Relaxed structures: SnS2 on PtSe2

In the stack, the two sheets are strained by up to about 3% to share a cell.

The stack (Pt7S14Se14Sn7), relaxed in r2SCAN+rVV10:
42
Lattice="9.7167 0 0 -4.8583 8.4149 0 0 0 23.0276" pbc="T T F"
Se 4.165 0.801 6.99
Se 0.692 2.003 6.99
Se 6.94 3.207 6.99
Se 3.47 4.406 6.99
Se 0.001 5.611 6.988
Se -3.47 6.813 6.992
Se 2.777 8.013 6.991
Pt 0 0 8.327
Pt 6.247 1.202 8.325
Pt 2.775 2.404 8.326
Pt -0.694 3.608 8.326
Pt 5.552 4.809 8.327
Pt 2.082 6.01 8.327
Pt -1.387 7.212 8.327
Se 4.854 2.803 9.65
Se 2.085 0.396 9.664
Se 8.331 1.611 9.66
Se 1.386 4.006 9.667
Se -2.083 5.211 9.665
Se 4.16 6.411 9.666
Se 0.7 7.611 9.661
S 7.941 0.563 13.098
S 1.697 1.778 13.096
S 5.173 2.977 13.109
S -1.074 4.174 13.097
S 2.393 5.381 13.094
S 5.866 6.582 13.094
S -0.391 7.784 13.102
Sn 0.31 0.169 14.562
Sn 3.78 1.37 14.564
Sn 7.252 2.576 14.563
Sn 1.005 3.777 14.559
Sn 4.474 4.979 14.562
Sn -1.774 6.181 14.561
Sn 1.699 7.382 14.561
S 5.863 0.971 16.023
S -0.385 2.174 16.023
S 3.085 3.375 16.023
S 6.556 4.579 16.023
S 0.312 5.781 16.021
S 3.781 6.98 16.024
S -2.468 8.185 16.024
